Relaxed structures from a DFT study of the 180° domain wall on (11-20) in R3c LiNb0.136Ta0.864O3

They can include metastable forms and reference structures, such as a clean host or a free molecule. Learned potentials proposed many of the starting structures, and made any amorphous part.

The alloy with the wall at one place (Li44Nb6O132Ta38), relaxed in r2SCAN+rVV10:
220
Lattice="9.1827 2.9539 0.0002 -9.1828 5.9078 0.0002 4.5908 1.4777 28.1452" pbc="T T T"
O -1.553 2.267 0.303
O 3.032 4.881 0.336
O -6.143 5.223 0.306
O -1.558 7.828 0.334
O 3.132 2.05 0.644
O -1.46 5 0.646
Ta 1.855 0.613 1.291
Ta -2.743 3.569 1.284
Li 0.232 3.587 1.308
Ta 4.13 3.59 1.266
Li 7.089 3.58 1.305
Li -4.364 6.531 1.3
Ta -0.457 6.535 1.279
Li 2.485 6.539 1.302
O 5.428 4.996 1.932
O 0.837 7.953 1.931
O 5.42 2.287 2.209
O 0.834 5.247 2.215
O 0.846 1.939 2.27
O -3.749 4.891 2.271
O -1.448 3.396 2.833
O -6.034 6.352 2.837
O 3.149 3.764 2.932
O -1.439 6.716 2.934
O 7.738 3.513 3.181
O 3.141 6.465 3.185
Ta -0.481 2.054 3.834
Li 2.514 2.088 3.841
Nb 6.375 2.064 3.838
Ta -5.071 5.005 3.837
Li -2.067 5.045 3.836
Ta 1.812 5.012 3.849
Li 4.789 5.014 3.842
Li 0.173 7.969 3.84
O 0.851 3.503 4.497
O -3.739 6.461 4.499
O -3.739 3.752 4.75
O 0.853 0.797 4.751
O 5.457 3.402 4.838
O 0.864 6.353 4.847
O 3.158 4.88 5.405
O -1.431 7.845 5.408
O -1.44 2.281 5.479
O -6.03 5.234 5.479
O 3.153 2.029 5.746
O -1.442 4.987 5.745
Ta 1.814 0.595 6.399
Ta -2.776 3.55 6.4
Li 0.193 3.543 6.394
Ta 4.104 3.55 6.412
Li 7.079 3.55 6.387
Li -4.393 6.508 6.406
Ta -0.494 6.52 6.386
Li 2.495 6.506 6.395
O 5.45 4.985 7.048
O 0.863 7.934 7.051
O 5.454 2.275 7.306
O 0.857 5.218 7.308
O 0.861 1.924 7.397
O -3.732 4.879 7.394
O -1.434 3.4 7.958
O 3.159 3.746 8.046
O -6.028 6.354 7.958
O -1.433 6.703 8.041
O 7.749 3.505 8.296
O 3.159 6.461 8.297
Li 2.495 2.077 8.947
Ta -5.077 5.018 8.95
Nb 1.777 5.031 8.947
Ta -0.489 2.062 8.953
Ta 6.399 2.071 8.962
Li -2.095 5.028 8.953
Li 4.767 5.025 8.966
Li 0.189 7.984 8.956
O 0.857 3.511 9.612
O -3.739 6.461 9.608
O 5.461 3.406 9.942
O 10.04 3.76 9.872
O 0.863 6.362 9.944
O 5.446 6.711 9.872
O 3.17 4.882 10.514
O -1.429 7.829 10.505
O 7.742 5.229 10.601
O 3.143 8.179 10.602
O 3.147 2.029 10.851
O -1.441 4.981 10.855
Nb 4.08 3.544 11.502
Li 7.054 3.536 11.508
Li 0.213 3.569 11.517
Li -4.366 6.523 11.518
Ta -0.491 6.491 11.519
Li 2.497 6.485 11.509
Ta 6.404 6.488 11.517
Ta 1.82 9.433 11.515
O 5.447 4.991 12.169
O 0.84 7.945 12.167
O 5.449 2.284 12.419
O 0.854 5.246 12.416
O 0.853 1.923 12.513
O -3.743 4.875 12.518
O -1.45 3.417 13.082
O 3.125 3.769 13.138
O -6.044 6.37 13.078
O -1.467 6.72 13.142
O 7.725 3.521 13.419
O 3.128 6.477 13.416
Li 2.535 2.105 14.047
Li -2.075 5.059 14.044
Li 4.794 5.058 14.045
Ta 6.418 2.108 14.076
Ta 8.743 5.04 14.051
Ta 1.836 5.064 14.088
Li 0.185 8.015 14.054
Ta 4.143 7.994 14.071
O 0.835 3.528 14.706
O -3.758 6.481 14.709
O 5.328 3.404 15.017
O 9.927 3.746 15.046
O 0.735 6.358 15.017
O 5.33 6.703 15.046
O 3.056 4.857 15.654
O 7.656 5.192 15.684
O -1.533 7.807 15.657
O 3.059 8.156 15.688
O 2.962 2.123 15.998
O -1.627 5.071 15.992
Ta 4.252 3.562 16.645
Ta -0.342 6.521 16.642
Nb 6.582 6.489 16.616
Ta 1.962 9.457 16.625
Li 1.277 3.536 16.66
Li 8.191 3.537 16.657
Li -3.313 6.487 16.656
Li 3.633 6.493 16.658
O 5.252 5.081 17.287
O 0.668 8.033 17.29
O 5.251 2.231 17.619
O 9.852 4.828 17.566
O 0.658 5.185 17.618
O 5.261 7.79 17.565
O 2.946 3.726 18.183
O -1.644 6.678 18.184
O 7.536 6.315 18.281
O 2.945 9.265 18.29
O 7.54 3.613 18.54
O 2.955 6.565 18.545
Li 3.584 2.078 19.182
Li -1.009 5.037 19.19
Ta 8.876 5.045 19.204
Ta 1.974 5.061 19.191
Li 5.894 5.065 19.184
Ta -2.611 8.012 19.194
Li 1.305 8.014 19.2
Ta 4.289 8.009 19.179
O 0.653 3.614 19.844
O -3.941 6.573 19.847
O 5.238 3.374 20.096
O 0.648 6.325 20.096
O 9.82 3.716 20.196
O 5.23 6.676 20.202
O 2.945 4.839 20.828
O 7.532 5.195 20.76
O -1.646 7.799 20.826
O 2.939 8.145 20.768
O 2.945 2.131 21.091
O -1.651 5.09 21.09
Ta 4.288 3.579 21.748
Li 8.225 3.568 21.75
Li 3.614 6.52 21.737
Ta 6.581 6.531 21.744
Nb 2.014 9.477 21.749
Li 1.3 3.567 21.759
Li -3.278 6.522 21.752
Ta -0.303 6.527 21.758
O 5.238 5.09 22.406
O 0.644 8.041 22.409
O 5.232 2.239 22.736
O 9.828 4.847 22.668
O 0.639 5.189 22.732
O 5.238 7.797 22.67
O 2.934 3.72 23.297
O -1.659 6.674 23.295
O 7.532 6.325 23.4
O 2.946 9.284 23.404
O 7.539 3.616 23.65
O 2.948 6.571 23.644
Li 3.601 2.112 24.31
Li 5.891 5.033 24.31
Li -0.969 5.057 24.301
Nb 2.008 5.062 24.302
Ta 8.875 5.068 24.303
Ta -2.603 8.016 24.298
Li 1.274 7.99 24.307
Ta 4.285 8.017 24.315
O 0.653 3.611 24.962
O -3.932 6.563 24.961
O 5.241 3.355 25.21
O 0.65 6.315 25.209
O 9.838 3.726 25.312
O 5.243 6.674 25.309
O 2.971 4.832 25.928
O 7.543 5.183 25.878
O -1.624 7.782 25.928
O 2.956 8.136 25.874
O 12.147 5.078 26.214
O 7.554 8.03 26.212
Li 1.303 3.54 26.835
Li 8.161 3.537 26.834
Li -3.281 6.49 26.846
Li 3.574 6.495 26.846
Ta 4.261 3.531 26.88
Ta -0.335 6.493 26.865
Ta 6.541 6.507 26.857
Ta 1.949 9.46 26.86
O 5.257 5.072 27.5
O 0.667 8.028 27.499
O 5.36 2.244 27.811
O 9.944 4.856 27.84
O 0.766 5.2 27.809
O 5.351 7.806 27.838

The alloy with the wall at one place (Li44Nb6O132Ta38), relaxed in r2SCAN+rVV10:
220
Lattice="9.1827 2.9539 -0.0001 -9.1828 5.9078 0 4.5917 1.4764 28.1464" pbc="T T T"
O -1.561 2.263 0.301
O 3.024 4.875 0.335
O -6.151 5.219 0.304
O -1.562 7.832 0.345
O 3.12 2.043 0.64
O -1.467 4.999 0.641
Ta 1.83 0.604 1.286
Nb -2.786 3.566 1.274
Li 0.181 3.577 1.304
Ta 4.117 3.57 1.263
Li 7.08 3.591 1.308
Li -4.388 6.534 1.304
Ta -0.46 6.512 1.276
Li 2.491 6.535 1.3
O 5.417 4.996 1.931
O 0.827 7.948 1.936
O 5.407 2.292 2.212
O 0.817 5.241 2.219
O 0.832 1.933 2.267
O -3.757 4.888 2.26
O -1.453 3.396 2.831
O -6.046 6.346 2.829
O 3.135 3.762 2.931
O -1.457 6.718 2.935
O 7.72 3.511 3.189
O 3.13 6.462 3.185
Ta -0.496 2.071 3.829
Li 2.505 2.077 3.839
Ta 6.391 2.061 3.838
Li -2.096 5.031 3.825
Ta 1.811 5.011 3.848
Li 4.788 5.013 3.844
Li 0.188 7.967 3.837
Ta -5.087 5.013 3.852
O 0.841 3.501 4.495
O -3.755 6.457 4.491
O 0.846 0.791 4.746
O -3.743 3.75 4.74
O 5.446 3.399 4.847
O 0.852 6.352 4.851
O 3.142 4.882 5.408
O -1.45 7.839 5.408
O -1.451 2.278 5.476
O -6.043 5.222 5.477
O 3.145 2.03 5.735
O -1.452 4.985 5.736
Nb 1.775 0.595 6.401
Ta -2.793 3.543 6.401
Li 0.172 3.548 6.394
Ta 4.092 3.539 6.395
Li 7.057 3.552 6.385
Li -4.437 6.506 6.402
Ta -0.504 6.5 6.381
Li 2.483 6.504 6.397
O 5.435 4.986 7.05
O 0.843 7.941 7.054
O 5.434 2.276 7.315
O 0.84 5.228 7.316
O 0.848 1.933 7.382
O -3.742 4.882 7.381
O -1.44 3.399 7.942
O -6.03 6.354 7.945
O 3.143 3.744 8.046
O -1.448 6.703 8.044
O 7.725 3.504 8.289
O 3.137 6.458 8.291
Li 2.503 2.058 8.944
Ta -5.09 5.009 8.94
Li -2.106 5.013 8.95
Ta -0.502 2.051 8.951
Nb 1.782 5.008 8.953
Li 4.768 5.036 8.955
Ta -2.787 7.959 8.954
Li 0.201 7.987 8.962
O 0.83 3.512 9.608
O -3.755 6.463 9.606
O 10.02 3.765 9.854
O 5.432 6.717 9.858
O 5.432 3.391 9.959
O 0.84 6.348 9.958
O 3.133 4.89 10.526
O -1.46 7.842 10.521
O 7.702 5.24 10.575
O 3.112 8.199 10.575
O 3.119 2.042 10.859
O -1.468 4.995 10.857
Li 0.187 3.583 11.499
Ta 4.128 3.57 11.502
Li 7.093 3.575 11.488
Ta 11.016 3.574 11.516
Li -4.4 6.539 11.482
Ta -0.466 6.52 11.517
Li 2.508 6.53 11.478
Ta 6.422 6.529 11.518
O 5.418 5 12.148
O 0.823 7.953 12.145
O 0.727 1.918 12.452
O 5.324 2.263 12.488
O -3.863 4.878 12.451
O 0.735 5.22 12.484
O -1.544 3.374 13.092
O 3.051 3.718 13.128
O -6.14 6.324 13.098
O -1.543 6.67 13.13
O 7.539 3.593 13.437
O 2.954 6.547 13.436
Li 3.587 2.056 14.086
Li -1.004 5.005 14.099
Ta 1.947 5.011 14.065
Li 5.863 5.007 14.097
Ta 8.834 5.016 14.074
Ta -2.652 7.97 14.067
Li 1.265 7.965 14.1
Ta 4.243 7.973 14.064
O 0.659 3.594 14.721
O -3.938 6.547 14.725
O 5.253 3.347 15.009
O 0.665 6.301 15.006
O 9.828 3.701 15.057
O 5.243 6.657 15.06
O 7.532 5.198 15.625
O 2.942 8.145 15.627
O 2.942 4.828 15.725
O -1.653 7.781 15.723
O 2.944 2.123 15.974
O -1.647 5.08 15.979
Li 1.285 3.576 16.632
Ta 4.273 3.585 16.643
Li 8.191 3.55 16.625
Li -3.298 6.531 16.633
Ta -0.318 6.537 16.637
Li 3.572 6.505 16.63
Ta 6.569 6.533 16.628
Nb 2.003 9.482 16.629
O 5.236 5.09 17.291
O 0.636 8.043 17.29
O 9.819 4.848 17.537
O 5.229 7.796 17.535
O 5.219 2.237 17.636
O 0.628 5.191 17.637
O 2.928 3.711 18.195
O -1.665 6.663 18.196
O 7.523 6.312 18.275
O 2.93 9.271 18.27
O 7.527 3.609 18.539
O 2.93 6.566 18.535
Li 3.599 2.09 19.188
Li -0.997 5.04 19.178
Ta 1.972 5.045 19.187
Li 5.891 5.042 19.2
Ta 8.872 5.041 19.176
Ta -2.616 7.995 19.186
Li 1.292 7.995 19.182
Ta 4.286 7.981 19.195
O 0.634 3.608 19.843
O -3.956 6.559 19.839
O 5.228 3.363 20.103
O 0.636 6.319 20.105
O 9.819 3.715 20.186
O 5.222 6.661 20.179
O 2.934 8.144 20.748
O 2.932 4.841 20.83
O 7.523 5.189 20.755
O -1.658 7.794 20.831
O 2.93 2.13 21.091
O -1.66 5.083 21.087
Li 1.302 3.568 21.747
Ta 4.275 3.575 21.75
Li 8.181 3.565 21.75
Li -3.301 6.511 21.749
Li 3.628 6.516 21.744
Ta 1.986 9.472 21.735
Ta -0.318 6.529 21.753
Nb 6.606 6.518 21.756
O 5.224 5.085 22.403
O 0.639 8.043 22.402
O 5.222 2.23 22.735
O 9.817 4.84 22.664
O 0.629 5.186 22.739
O 5.22 7.796 22.658
O 2.918 3.711 23.295
O -1.667 6.669 23.294
O 7.522 6.33 23.398
O 2.93 9.274 23.395
O 7.523 3.614 23.642
O 2.939 6.566 23.644
Li 3.585 2.101 24.302
Li 5.891 5.032 24.304
Nb 8.894 5.042 24.315
Li -1.005 5.056 24.301
Ta 1.98 5.061 24.292
Ta -2.621 8.017 24.289
Li 1.292 7.984 24.307
Ta 4.276 8.013 24.297
O 0.647 3.598 24.958
O -3.943 6.558 24.956
O 5.234 3.35 25.209
O 0.645 6.304 25.207
O 9.831 3.712 25.309
O 5.236 6.676 25.308
O 2.957 4.819 25.923
O 7.533 5.178 25.876
O -1.63 7.779 25.924
O 2.945 8.134 25.875
O 12.134 5.068 26.211
O 7.545 8.026 26.208
Li 1.302 3.528 26.843
Li 8.152 3.536 26.83
Li -3.308 6.486 26.836
Li 3.561 6.482 26.832
Ta 4.243 3.537 26.873
Ta -0.358 6.5 26.86
Ta 6.534 6.499 26.854
Ta 1.961 9.448 26.88
O 5.245 5.071 27.497
O 0.66 8.023 27.497
O 5.349 2.239 27.805
O 9.932 4.848 27.837
O 0.749 5.19 27.797
O 5.344 7.807 27.841

The alloy with the wall at one place (Li44Nb6O132Ta38), relaxed in r2SCAN+rVV10:
220
Lattice="9.1828 2.9539 0 -9.1828 5.9078 0 4.5918 1.4768 28.1438" pbc="T T T"
O -1.562 2.268 0.3
O 3.026 4.877 0.329
O -6.151 5.223 0.304
O -1.56 7.834 0.34
O 3.119 2.045 0.638
O -1.468 5.002 0.637
Ta 1.83 0.606 1.282
Nb -2.787 3.568 1.268
Li 0.186 3.581 1.3
Ta 4.119 3.571 1.262
Li 7.08 3.593 1.306
Li -4.382 6.539 1.301
Ta -0.458 6.513 1.274
Li 2.49 6.535 1.297
O 5.415 5 1.928
O 0.825 7.952 1.933
O 5.411 2.295 2.206
O 0.82 5.244 2.212
O 0.831 1.935 2.268
O -3.759 4.89 2.262
O -1.457 3.401 2.832
O -6.05 6.35 2.831
O 3.131 3.763 2.923
O -1.46 6.719 2.926
O 7.722 3.517 3.185
O 3.132 6.469 3.18
Ta -0.496 2.078 3.823
Li 2.5 2.082 3.834
Ta 6.395 2.066 3.837
Ta -5.086 5.019 3.847
Li -2.101 5.037 3.821
Ta 1.814 5.016 3.847
Li 4.781 5.02 3.843
Li 0.18 7.973 3.836
O 0.839 3.507 4.493
O -3.758 6.463 4.488
O -3.747 3.757 4.744
O 0.842 0.798 4.75
O 5.446 3.409 4.833
O 0.851 6.361 4.837
O 3.147 4.885 5.392
O -1.444 7.84 5.393
O -1.451 2.281 5.481
O -6.043 5.225 5.483
O 3.138 2.03 5.729
O -1.461 4.986 5.73
Nb 1.781 0.587 6.395
Ta -2.787 3.535 6.396
Ta 4.097 3.532 6.387
Li 7.064 3.544 6.382
Li 0.196 3.56 6.394
Li -4.418 6.517 6.398
Ta -0.498 6.491 6.375
Li 2.486 6.496 6.395
O 5.426 4.992 7.044
O 0.835 7.948 7.049
O 5.429 2.285 7.299
O 0.835 5.24 7.303
O 0.837 1.926 7.395
O -3.751 4.875 7.395
O -1.461 3.415 7.959
O 3.12 3.767 8.016
O -6.048 6.37 7.962
O -1.47 6.725 8.017
O 7.712 3.522 8.291
O 3.123 6.476 8.294
Li 2.522 2.109 8.92
Ta -5.06 5.038 8.939
Li -2.084 5.061 8.923
Li 4.751 5.056 8.924
Li 0.182 8.01 8.932
Ta -0.472 2.079 8.95
Ta 6.418 2.09 8.956
Nb 1.811 5.05 8.961
O 0.823 3.523 9.588
O -3.762 6.475 9.587
O 5.322 3.397 9.893
O 9.916 3.745 9.92
O 0.729 6.356 9.897
O 5.324 6.697 9.926
O 3.049 4.85 10.536
O -1.543 7.808 10.535
O 7.641 5.192 10.567
O 3.05 8.152 10.567
O 2.952 2.119 10.876
O -1.634 5.07 10.873
Ta -2.645 3.538 11.502
Li 1.273 3.534 11.541
Li 8.176 3.533 11.541
Ta 4.24 3.552 11.508
Ta -7.235 6.492 11.503
Li -3.33 6.492 11.535
Ta -0.358 6.504 11.518
Li 3.578 6.487 11.529
O 5.25 5.075 12.163
O 0.657 8.03 12.162
O 0.663 1.872 12.443
O -3.924 4.831 12.443
O 5.24 2.228 12.501
O 0.654 5.185 12.499
O 2.942 3.724 13.064
O -1.652 6.676 13.065
O -1.654 3.354 13.162
O -6.244 6.306 13.165
O 7.533 3.607 13.42
O 2.948 6.561 13.42
Li 3.574 2.079 14.057
Li -1.019 5.029 14.069
Ta 1.972 5.055 14.069
Li 5.888 5.057 14.071
Ta 8.865 5.051 14.077
Ta -2.624 8.012 14.071
Li 1.285 8.015 14.075
Ta 4.275 8.006 14.066
O 0.645 3.615 14.723
O -3.951 6.567 14.726
O 5.231 3.37 14.98
O 0.643 6.324 14.978
O 9.808 3.718 15.073
O 5.223 6.673 15.076
O 7.522 5.191 15.639
O 2.931 8.139 15.641
O 2.935 4.839 15.71
O -1.66 7.791 15.709
O 2.936 2.132 15.969
O -1.655 5.087 15.974
Li 1.292 3.568 16.629
Ta 4.278 3.578 16.634
Li 8.213 3.563 16.622
Li -3.293 6.523 16.63
Ta -0.314 6.53 16.63
Li 3.596 6.516 16.628
Ta 6.574 6.526 16.624
Nb 2.008 9.475 16.625
O 5.226 5.092 17.285
O 0.627 8.045 17.284
O 9.818 4.854 17.541
O 5.228 7.801 17.54
O 5.224 2.241 17.62
O 0.633 5.194 17.621
O 2.928 3.72 18.183
O -1.665 6.672 18.184
O 7.518 6.321 18.28
O 2.926 9.281 18.274
O 7.524 3.615 18.536
O 2.927 6.573 18.532
Li 3.591 2.095 19.187
Li -1.004 5.045 19.178
Ta 1.975 5.049 19.184
Li 5.886 5.049 19.195
Ta 8.872 5.046 19.171
Ta -2.614 8 19.184
Li 1.287 8.001 19.178
Ta 4.286 7.986 19.19
O 0.634 3.616 19.837
O -3.955 6.567 19.834
O 5.225 3.366 20.095
O 0.633 6.322 20.097
O 9.816 3.721 20.186
O 5.219 6.667 20.178
O 2.932 8.148 20.748
O 2.934 4.845 20.824
O 7.521 5.193 20.756
O -1.655 7.799 20.825
O 2.928 2.136 21.089
O -1.662 5.089 21.084
Li 1.3 3.569 21.742
Ta 4.276 3.577 21.746
Li 8.184 3.57 21.746
Li -3.302 6.512 21.743
Ta -0.316 6.531 21.749
Li 3.63 6.521 21.74
Ta 1.985 9.475 21.732
Nb 6.606 6.521 21.753
O 5.223 5.088 22.399
O 0.638 8.046 22.398
O 5.223 2.233 22.73
O 9.815 4.844 22.661
O 0.631 5.189 22.734
O 5.219 7.8 22.655
O 2.92 3.716 23.292
O -1.666 6.674 23.291
O 7.521 6.335 23.395
O 2.928 9.278 23.393
O 7.522 3.618 23.639
O 2.938 6.57 23.642
Li 3.584 2.103 24.299
Ta 6.562 2.111 24.286
Li 5.892 5.036 24.301
Nb 8.893 5.044 24.312
Li -1.005 5.058 24.298
Ta 1.98 5.063 24.289
Li 1.293 7.987 24.304
Ta 4.275 8.015 24.293
O 0.647 3.603 24.953
O -3.943 6.563 24.951
O 5.234 3.354 25.206
O 0.644 6.308 25.204
O 9.83 3.716 25.306
O 5.235 6.68 25.304
O 2.956 4.824 25.921
O 7.531 5.182 25.871
O -1.632 7.784 25.921
O 2.944 8.137 25.871
O 12.133 5.073 26.208
O 7.544 8.031 26.205
Li 1.299 3.531 26.838
Li 8.152 3.541 26.828
Li -3.311 6.489 26.832
Li 3.562 6.486 26.829
Ta 4.242 3.541 26.868
Ta -0.359 6.504 26.855
Ta 6.535 6.503 26.852
Ta 1.961 9.452 26.878
O 5.244 5.074 27.494
O 0.659 8.026 27.494
O 5.347 2.244 27.804
O 9.931 4.851 27.831
O 0.747 5.194 27.795
O 5.344 7.81 27.835

The alloy with the wall at one place (Li44Nb6O132Ta38), relaxed in r2SCAN+rVV10:
220
Lattice="9.1828 2.9539 0 -9.1828 5.9078 0 4.5918 1.4768 28.1438" pbc="T T T"
O -1.547 2.266 0.302
O 3.037 4.878 0.335
O -6.137 5.222 0.306
O -1.549 7.834 0.345
O 3.132 2.045 0.641
O -1.454 5.001 0.641
Ta 1.842 0.607 1.287
Nb -2.775 3.569 1.274
Li 0.196 3.58 1.304
Ta 4.13 3.572 1.265
Li 7.093 3.594 1.309
Li -4.374 6.537 1.305
Ta -0.447 6.515 1.277
Li 2.502 6.536 1.302
O 5.431 4.998 1.932
O 0.84 7.95 1.936
O 5.421 2.293 2.211
O 0.832 5.243 2.217
O 0.843 1.934 2.269
O -3.746 4.889 2.261
O -1.443 3.4 2.834
O -6.035 6.349 2.833
O 3.148 3.764 2.93
O -1.443 6.719 2.934
O 7.734 3.514 3.19
O 3.144 6.465 3.186
Ta -0.486 2.077 3.829
Li 2.517 2.083 3.841
Ta 6.404 2.066 3.839
Li -2.084 5.037 3.828
Ta 1.824 5.016 3.849
Li 4.796 5.015 3.845
Li 0.196 7.968 3.837
Ta -5.076 5.018 3.853
O 0.856 3.501 4.494
O -3.741 6.457 4.49
O 0.856 0.791 4.75
O -3.733 3.751 4.744
O 5.46 3.401 4.843
O 0.865 6.354 4.847
O 3.157 4.882 5.405
O -1.435 7.839 5.405
O -1.435 2.281 5.482
O -6.027 5.224 5.483
O 3.157 2.027 5.738
O -1.44 4.983 5.74
Nb 1.783 0.598 6.399
Ta -2.784 3.545 6.4
Li 0.192 3.549 6.391
Ta 4.104 3.54 6.398
Li 7.074 3.553 6.387
Li -4.417 6.507 6.4
Ta -0.492 6.502 6.384
Li 2.5 6.506 6.4
O 5.45 4.984 7.049
O 0.859 7.939 7.054
O 5.452 2.272 7.308
O 0.857 5.223 7.309
O 0.859 1.929 7.391
O -3.73 4.879 7.392
O -1.434 3.402 7.957
O 3.157 3.744 8.039
O -6.022 6.358 7.96
O -1.434 6.705 8.038
O 7.747 3.508 8.295
O 3.158 6.462 8.295
Li 2.51 2.075 8.946
Ta -5.083 5.024 8.945
Ta -0.494 2.066 8.957
Ta 6.402 2.067 8.956
Li -2.101 5.03 8.951
Nb 1.788 5.025 8.955
Li 4.76 5.029 8.956
Li 0.19 7.984 8.961
O 0.852 3.509 9.61
O -3.732 6.459 9.607
O 5.453 3.403 9.944
O 10.037 3.76 9.866
O 0.861 6.36 9.94
O 5.449 6.71 9.871
O 3.165 4.879 10.507
O -1.428 7.831 10.503
O 7.737 5.224 10.603
O 3.147 8.182 10.601
O 3.145 2.028 10.855
O -1.441 4.981 10.855
Ta 4.108 3.546 11.502
Li 7.081 3.534 11.512
Ta 11.002 3.54 11.509
Li 0.216 3.567 11.526
Li -4.374 6.522 11.508
Ta -0.485 6.496 11.515
Li 2.501 6.489 11.502
Ta 6.408 6.494 11.51
O 5.438 4.99 12.163
O 0.842 7.945 12.159
O 5.442 2.287 12.418
O 0.852 5.245 12.415
O 0.848 1.918 12.515
O -3.743 4.878 12.513
O -1.452 3.413 13.079
O 3.126 3.77 13.136
O -6.048 6.366 13.082
O -1.469 6.722 13.137
O 7.72 3.521 13.418
O 3.134 6.476 13.417
Li 2.517 2.109 14.037
Li -2.058 5.061 14.045
Li 4.794 5.059 14.046
Li 0.204 8.018 14.049
Ta 6.426 2.109 14.08
Ta 8.735 5.042 14.07
Ta 1.844 5.057 14.078
Ta 4.15 7.998 14.059
O 0.837 3.525 14.703
O -3.758 6.479 14.708
O 5.326 3.401 15.016
O 9.922 3.747 15.046
O 0.74 6.354 15.012
O 5.336 6.696 15.044
O 3.056 4.854 15.657
O 7.652 5.197 15.688
O -1.535 7.807 15.654
O 3.065 8.143 15.685
O 2.964 2.118 15.99
O -1.626 5.072 15.993
Ta 4.254 3.564 16.644
Ta -0.337 6.517 16.636
Ta 6.557 6.501 16.62
Nb 1.989 9.448 16.617
Li 1.278 3.535 16.655
Li 8.223 3.536 16.654
Li -3.308 6.493 16.659
Li 3.6 6.49 16.656
O 5.26 5.078 17.288
O 0.662 8.032 17.284
O 5.25 2.229 17.617
O 9.854 4.835 17.564
O 0.659 5.183 17.618
O 5.265 7.782 17.561
O 2.947 3.724 18.181
O -1.645 6.677 18.18
O 7.538 6.308 18.288
O 2.945 9.266 18.28
O 7.549 3.607 18.541
O 2.951 6.565 18.537
Li 3.585 2.082 19.186
Li -1.008 5.034 19.179
Ta 1.976 5.061 19.19
Li 5.899 5.061 19.2
Ta 8.88 5.055 19.18
Ta -2.611 8.011 19.189
Li 1.302 8.015 19.181
Ta 4.293 7.995 19.198
O 0.653 3.615 19.847
O -3.936 6.566 19.841
O 5.242 3.367 20.096
O 0.649 6.323 20.099
O 9.826 3.721 20.201
O 5.229 6.668 20.192
O 2.948 4.839 20.824
O 7.533 5.187 20.765
O -1.642 7.793 20.825
O 2.945 8.143 20.758
O 2.944 2.13 21.091
O -1.646 5.085 21.086
Li 1.316 3.57 21.749
Li 8.2 3.567 21.747
Li -3.286 6.512 21.749
Li 3.647 6.517 21.741
Ta 1.995 9.474 21.736
Ta 4.286 3.576 21.751
Ta -0.307 6.531 21.756
Nb 6.615 6.52 21.755
O 5.234 5.085 22.405
O 0.65 8.043 22.405
O 5.237 2.232 22.732
O 9.832 4.845 22.669
O 0.644 5.188 22.736
O 5.235 7.801 22.663
O 2.932 3.715 23.293
O -1.653 6.672 23.292
O 7.531 6.333 23.401
O 2.939 9.276 23.399
O 7.537 3.616 23.642
O 2.953 6.568 23.645
Li 3.594 2.102 24.303
Li 5.905 5.037 24.305
Nb 8.904 5.046 24.316
Li -0.995 5.056 24.302
Ta 1.992 5.064 24.293
Ta -2.609 8.021 24.291
Li 1.305 7.989 24.309
Ta 4.286 8.017 24.298
O 0.66 3.603 24.957
O -3.93 6.563 24.956
O 5.248 3.353 25.208
O 0.658 6.307 25.207
O 9.842 3.717 25.312
O 5.247 6.68 25.31
O 2.97 4.822 25.923
O 7.544 5.181 25.877
O -1.617 7.782 25.923
O 2.957 8.136 25.876
O 12.146 5.072 26.211
O 7.557 8.03 26.209
Li 1.314 3.529 26.842
Li 8.165 3.539 26.831
Li -3.295 6.487 26.837
Li 3.575 6.485 26.832
Ta 4.255 3.539 26.874
Ta -0.346 6.502 26.861
Ta 6.546 6.502 26.855
Ta 1.972 9.451 26.881
O 5.258 5.073 27.498
O 0.672 8.025 27.498
O 5.362 2.241 27.806
O 9.945 4.85 27.837
O 0.762 5.192 27.797
O 5.357 7.809 27.841
